Relaxed structures: P6/mmm ThIr5(10-10) on P-3m1 SrMg2As2(10-11)

3 cells of ThIr5(10-10) on 2 of SrMg2As2(10-11), with [0001] along [1-210]; the film is strained by +5.0% and +1.6% in the plane and −4.0% along its normal. The learned potential PET-MAD placed the film on the substrate, for up to three pairs of terminations. DFT then relaxed up to 6 Å on each side of the interface, with the rest of the substrate held and the rest of the film rigid, and the same atoms of each slab alone.

The interface (24 As, 45 Ir, 24 Mg, 12 Sr and 9 Th atoms), relaxed in r2SCAN+rVV10:
114
Lattice="4.402 0 0 0 16.6283 0 0 0 44.8" pbc="T T F"
Mg 2.199 4.292 6.641
Mg 4.4 12.606 6.641
As 4.401 5.594 7.054
As 2.2 13.909 7.054
Sr 2.199 7.932 7.32
Sr 4.4 16.247 7.32
As 2.199 1.861 7.553
As 4.4 10.175 7.553
Mg 4.401 3.101 8.392
Mg 2.2 11.416 8.392
Mg 4.401 6.01 9.699
Mg 2.2 14.324 9.699
As 2.199 7.33 10.447
As 4.4 15.645 10.447
Sr 2.199 1.328 10.72
Sr 4.4 9.642 10.72
As 4.401 3.625 10.989
As 2.2 11.939 10.989
Mg 2.201 4.927 11.711
Mg 0 13.241 11.711
Mg 2.201 7.78 13.099
Mg 0 16.094 13.099
As 2.201 0.765 13.858
As 0 9.079 13.858
Sr 0 3.07 14.098
Sr 2.201 11.384 14.098
As 2.201 5.376 14.339
As 0 13.69 14.339
Mg 0 6.675 15.098
Mg 2.201 14.989 15.098
Mg 2.201 1.213 16.486
Mg 0 9.528 16.486
As 0 2.513 17.246
As 2.201 10.827 17.246
Sr 2.201 4.818 17.486
Sr 0 13.132 17.486
As 0 7.124 17.727
As 2.201 15.438 17.727
Mg 0 0.109 18.486
Mg 2.201 8.423 18.486
Mg 0 2.961 19.874
Mg 2.201 11.276 19.874
As 2.201 4.176 20.591
Sr 0 6.565 20.673
As 0 12.613 20.763
As 2.201 8.876 21.05
Sr 2.201 14.893 21.024
As 0 0.551 21.281
Mg 0 10.1 21.773
Mg 2.201 1.859 21.948
Mg 2.199 4.753 23.187
As 4.4 6.11 23.464
Mg 4.4 12.965 23.522
Sr 2.199 8.102 24.256
As 4.398 10.421 24.376
As 2.2 14.268 24.612
Sr 4.401 0.032 24.817
As 2.2 2.602 25.052
Mg 2.197 11.535 25.072
Mg 4.4 5.385 25.763
Ir 4.401 2.797 26.349
Ir 0.001 13.59 26.349
Ir 0.001 8.293 26.81
Ir 0.001 10.949 26.85
Ir 2.201 1.231 27.137
Ir 2.2 4.189 27.12
Ir 2.2 15.161 27.146
Ir 2.201 9.521 27.27
Ir 2.201 6.944 27.402
Ir 2.202 12.547 27.373
Ir 4.401 16.477 27.881
Ir 0 5.676 28.22
Th 4.4 2.634 29.25
Ir 2.198 11.006 29.375
Th 0.005 13.898 29.373
Ir 2.2 16.41 29.385
Ir 2.2 5.249 29.457
Th 4.397 8.408 29.558
Ir 4.4 11.166 30.763
Ir 4.401 0.051 30.872
Ir 4.401 5.468 30.893
Ir 2.2 1.486 31.445
Ir 2.2 7.029 31.445
Ir 2.2 12.572 31.445
Ir 2.2 4.262 31.789
Ir 2.2 9.804 31.789
Ir 2.2 15.347 31.789
Ir 4.399 2.779 32.366
Ir 4.399 8.322 32.366
Ir 4.399 13.864 32.366
Ir 2.199 2.522 33.82
Th 4.399 5.491 33.796
Ir 2.199 8.064 33.82
Th 4.399 11.034 33.796
Ir 2.199 13.607 33.82
Th 4.399 16.577 33.796
Ir 4.4 2.713 35.15
Ir 4.4 8.256 35.15
Ir 4.4 13.799 35.15
Ir 2.198 4.254 35.882
Ir 2.198 9.796 35.882
Ir 2.198 15.339 35.882
Ir 2.197 1.443 36.206
Ir 2.197 6.986 36.206
Ir 2.197 12.528 36.206
Ir 4.4 0.063 36.864
Ir 4.4 5.606 36.864
Ir 4.4 11.149 36.864
Th 4.389 2.931 37.887
Th 4.389 8.473 37.887
Th 4.389 14.016 37.887
Ir 2.198 5.255 38.253
Ir 2.198 10.798 38.253
Ir 2.198 16.341 38.253

The strained slab of P6/mmm ThIr5(10-10) alone (45 Ir and 9 Th atoms), relaxed in r2SCAN+rVV10:
54
Lattice="4.402 0 0 0 16.6283 0 0 0 25.6" pbc="T T F"
Ir 3.746 2.51 7.06
Ir 3.746 8.052 7.06
Ir 3.746 13.595 7.06
Ir 3.751 5.316 7.416
Ir 3.751 10.858 7.416
Ir 3.751 16.401 7.416
Ir 1.554 1.226 7.637
Ir 1.563 3.879 7.623
Ir 1.554 6.769 7.637
Ir 1.563 9.422 7.623
Ir 1.554 12.311 7.637
Ir 1.563 14.965 7.623
Ir 2.286 5.304 9.663
Ir 2.286 10.847 9.663
Ir 2.286 16.389 9.663
Th 4.209 2.654 9.753
Th 4.209 8.197 9.753
Th 4.209 13.74 9.753
Ir 0.044 5.434 11.08
Ir 0.044 10.977 11.08
Ir 0.044 16.52 11.08
Ir 2.209 1.371 11.714
Ir 2.209 6.914 11.714
Ir 2.209 12.457 11.714
Ir 2.208 4.146 12.058
Ir 2.208 9.689 12.058
Ir 2.208 15.232 12.058
Ir 0.006 2.664 12.635
Ir 0.006 8.206 12.635
Ir 0.006 13.749 12.635
Ir 2.207 2.406 14.088
Th 0.005 5.376 14.065
Ir 2.207 7.949 14.088
Th 0.005 10.919 14.065
Ir 2.207 13.492 14.088
Th 0.005 16.462 14.065
Ir 0.006 2.598 15.419
Ir 0.006 8.141 15.419
Ir 0.006 13.684 15.419
Ir 2.206 4.138 16.151
Ir 2.206 9.681 16.151
Ir 2.206 15.224 16.151
Ir 2.206 1.327 16.474
Ir 2.206 6.87 16.474
Ir 2.206 12.413 16.474
Ir 0.006 5.491 17.133
Ir 0.006 11.034 17.133
Ir 0.006 16.576 17.133
Th 4.398 2.815 18.155
Th 4.398 8.358 18.155
Th 4.398 13.901 18.155
Ir 2.207 5.14 18.522
Ir 2.207 10.683 18.522
Ir 2.207 16.226 18.522

The interface (24 As, 45 Ir, 24 Mg, 12 Sr and 9 Th atoms), relaxed in r2SCAN+rVV10:
114
Lattice="4.402 0 0 0 16.6283 0 0 0 44.8" pbc="T T F"
Mg 2.199 4.292 6.663
Mg 4.4 12.606 6.663
As 4.401 5.594 7.076
As 2.2 13.909 7.076
Sr 2.199 7.932 7.342
Sr 4.4 16.247 7.342
As 2.199 1.861 7.575
As 4.4 10.175 7.575
Mg 4.401 3.101 8.414
Mg 2.2 11.416 8.414
Mg 4.401 6.01 9.721
Mg 2.2 14.324 9.721
As 2.199 7.33 10.469
As 4.4 15.645 10.469
Sr 2.199 1.328 10.742
Sr 4.4 9.642 10.742
As 4.401 3.625 11.011
As 2.2 11.939 11.011
Mg 2.201 4.927 11.733
Mg 0 13.241 11.733
Mg 2.201 7.78 13.121
Mg 0 16.094 13.121
As 2.201 0.765 13.88
As 0 9.079 13.88
Sr 0 3.07 14.12
Sr 2.201 11.384 14.12
As 2.201 5.376 14.361
As 0 13.69 14.361
Mg 0 6.675 15.12
Mg 2.201 14.989 15.12
Mg 2.201 1.213 16.508
Mg 0 9.528 16.508
As 0 2.513 17.268
As 2.201 10.827 17.268
Sr 2.201 4.818 17.508
Sr 0 13.132 17.508
As 0 7.124 17.749
As 2.201 15.438 17.749
Mg 0 0.109 18.508
Mg 2.201 8.423 18.508
Mg 0 2.961 19.896
Mg 2.201 11.276 19.896
As 0 12.552 20.639
As 2.201 4.276 20.671
Sr 2.201 14.862 20.824
Sr 0 6.598 20.916
As 0 0.606 21.098
As 2.201 8.871 21.198
Mg 2.201 1.859 22.017
Mg 0 10.209 21.993
Mg 2.201 4.778 23.235
Mg 4.401 13.024 23.295
As 2.201 14.415 23.829
Sr 4.401 16.445 24.024
As 0 5.894 24.314
Sr 2.201 8.127 24.33
Mg 4.4 3.25 24.582
As 4.401 10.633 24.71
As 2.2 1.79 25.046
Mg 2.2 12.39 25.328
Ir 4.397 1.586 26.582
Ir 0.001 6.79 26.63
Ir 4.401 12.138 26.71
Th 2.193 4.353 27.125
Th 2.198 15.506 27.136
Th 2.192 9.815 27.251
Ir 2.203 1.57 28.191
Ir 2.203 7.038 28.164
Ir 2.202 12.639 28.186
Ir 0 13.955 28.794
Ir 0.003 0.125 28.931
Ir 0.001 8.365 28.903
Ir 0.003 2.851 28.991
Ir 0.002 5.689 29.037
Ir 4.398 11.254 29.146
Ir 2.204 4.269 29.88
Ir 2.202 9.795 29.934
Ir 2.201 15.312 29.876
Th 2.183 1.515 31.233
Ir 4.399 4.121 31.231
Ir 4.4 9.608 31.24
Ir 4.396 15.217 31.174
Th 2.184 7.048 31.265
Th 2.188 12.629 31.286
Ir 2.207 4.321 32.704
Ir 2.207 9.863 32.704
Ir 2.207 15.406 32.704
Ir 0.008 0.263 33.283
Ir 0.008 5.806 33.283
Ir 0.008 11.349 33.283
Ir 0.008 3.039 33.627
Ir 0.008 8.582 33.627
Ir 0.008 14.124 33.627
Ir 2.247 1.556 34.217
Ir 2.247 7.098 34.217
Ir 2.247 12.641 34.217
Th 1.98 4.336 35.571
Th 1.98 9.879 35.571
Th 1.98 15.422 35.571
Ir 0.104 1.405 35.665
Ir 0.104 6.947 35.665
Ir 0.104 12.49 35.665
Ir 3.729 2.869 37.654
Ir 3.732 5.487 37.695
Ir 3.729 8.412 37.654
Ir 3.732 11.029 37.695
Ir 3.729 13.955 37.654
Ir 3.732 16.572 37.695
Ir 1.556 1.391 37.826
Ir 1.556 6.934 37.826
Ir 1.556 12.477 37.826
Ir 1.533 4.146 38.26
Ir 1.533 9.689 38.26
Ir 1.533 15.232 38.26

The strained slab of P6/mmm ThIr5(10-10) alone (45 Ir and 9 Th atoms), relaxed in r2SCAN+rVV10:
54
Lattice="4.402 0 0 0 16.6283 0 0 0 25.6" pbc="T T F"
Ir 0.001 1.312 7.008
Ir 0 6.859 7.008
Ir 0 12.4 7.008
Th 2.184 4.356 7.428
Th 2.182 9.898 7.427
Th 2.181 15.441 7.427
Ir 2.201 1.548 8.41
Ir 2.201 7.091 8.41
Ir 2.201 12.633 8.41
Ir 4.399 2.845 9.182
Ir 4.399 8.388 9.183
Ir 4.399 13.931 9.183
Ir 4.399 0.105 9.303
Ir 4.399 5.647 9.301
Ir 4.399 11.191 9.302
Ir 2.201 4.252 10.128
Ir 2.201 9.795 10.128
Ir 2.201 15.338 10.128
Th 2.185 1.5 11.538
Ir 4.4 4.075 11.485
Th 2.187 7.043 11.538
Ir 4.4 9.618 11.486
Th 2.189 12.586 11.539
Ir 4.4 15.16 11.486
Ir 2.205 4.297 12.967
Ir 2.205 9.84 12.967
Ir 2.205 15.383 12.967
Ir 0.006 0.24 13.546
Ir 0.006 5.783 13.546
Ir 0.006 11.326 13.546
Ir 0.005 3.016 13.89
Ir 0.005 8.559 13.89
Ir 0.005 14.101 13.89
Ir 2.245 1.532 14.48
Ir 2.245 7.075 14.48
Ir 2.245 12.618 14.48
Th 1.978 4.313 15.834
Th 1.978 9.856 15.834
Th 1.978 15.399 15.834
Ir 0.102 1.382 15.928
Ir 0.102 6.924 15.928
Ir 0.102 12.467 15.928
Ir 3.727 2.846 17.917
Ir 3.727 8.389 17.917
Ir 3.727 13.932 17.917
Ir 3.729 5.463 17.958
Ir 3.729 11.006 17.958
Ir 3.729 16.549 17.958
Ir 1.553 1.368 18.089
Ir 1.553 6.911 18.089
Ir 1.553 12.454 18.089
Ir 1.53 4.123 18.523
Ir 1.53 9.666 18.523
Ir 1.53 15.209 18.523
